Relaxed structures from a DFT study of the gas-phase reaction HN(CH3)2 + Si(OCH3)(OSiH3)3 → CH3OH + Si(OSiH3)3(N(CH3)2); second reactant: a molecular model of a methoxy group, surface modeled: silica

They can include metastable forms and fragments. Learned potentials proposed many of the starting structures.

A free molecule (2 C, 15 H, 1 N, 3 O and 4 Si atoms, singlet), relaxed in ωB97X-D3(BJ):
25
pbc="F F F"
C -1.195 0.141 2.199
H -0.757 -0.869 2.213
H -0.803 0.685 3.077
H -2.29 0.036 2.321
N -0.854 0.83 0.966
C -1.376 2.179 0.869
H -2.481 2.196 0.938
H -1.085 2.632 -0.089
H -0.978 2.811 1.684
Si -0.243 -0.074 -0.328
O -0.084 0.913 -1.61
Si 0.915 0.921 -2.914
H 0.506 2.042 -3.794
H 0.81 -0.364 -3.653
H 2.322 1.118 -2.479
O -1.172 -1.356 -0.709
Si -0.862 -2.964 -0.851
H -0.447 -3.526 0.461
H -2.113 -3.627 -1.294
H 0.21 -3.208 -1.849
O 1.219 -0.721 0.05
Si 2.414 -0.086 0.988
H 2.626 1.348 0.661
H 2.06 -0.21 2.426
H 3.657 -0.847 0.718

The reactants' complex (3 C, 19 H, 1 N, 4 O and 4 Si atoms, singlet), relaxed in ωB97X-D3(BJ):
31
pbc="F F F"
C -0.52 0.588 2.869
H 0.273 0.15 3.496
H -1.092 1.302 3.493
H -1.193 -0.224 2.558
N 0.077 1.202 1.691
H -0.658 1.503 1.063
C 0.944 2.326 2.015
H 1.83 1.96 2.561
H 0.451 3.093 2.645
H 1.294 2.804 1.088
C -2.727 -1.366 0.313
H -3.141 -1.923 -0.543
H -3.558 -1.029 0.951
H -2.083 -2.044 0.9
O -2.009 -0.221 -0.123
Si -0.665 -0.371 -1.027
O 0.53 -1.139 -0.244
Si 1.907 -0.707 0.556
H 2.933 -1.676 0.077
H 1.81 -0.882 2.023
H 2.384 0.644 0.175
O -0.984 -1.269 -2.349
Si -0.255 -2.611 -2.961
H 1.194 -2.366 -3.176
H -0.904 -2.919 -4.258
H -0.429 -3.761 -2.037
O -0.243 1.136 -1.446
Si 0.943 1.797 -2.37
H 0.346 2.373 -3.6
H 1.61 2.873 -1.597
H 1.936 0.757 -2.743

An intermediate (3 C, 19 H, 1 N, 4 O and 4 Si atoms, singlet), relaxed in ωB97X-D3(BJ):
31
pbc="F F F"
C -2.167 -0.862 0.437
H -2.482 -1.461 1.304
H -2.321 0.203 0.656
H -2.762 -1.145 -0.442
N -0.732 -1.096 0.164
H -0.144 -0.681 0.969
C -0.417 -2.52 -0.068
H -0.899 -2.858 -0.996
H -0.78 -3.124 0.775
H 0.669 -2.639 -0.163
C 1.548 0.357 2.621
H 0.962 0.805 3.447
H 1.757 -0.697 2.88
H 2.514 0.894 2.568
O 0.855 0.437 1.403
Si -0.059 0.067 -1.09
O 1.445 -0.426 -1.367
Si 2.881 -0.247 -0.551
H 3.1 1.138 -0.087
H 3.925 -0.598 -1.549
H 2.964 -1.229 0.557
O -0.289 1.517 -0.492
Si 0.122 2.217 1.034
H -0.481 3.545 0.61
H 1.496 2.72 1.347
H -0.795 1.952 2.196
O -0.966 -0.192 -2.404
Si -2.002 0.781 -3.25
H -2.489 -0.01 -4.405
H -1.305 2 -3.72
H -3.151 1.151 -2.384
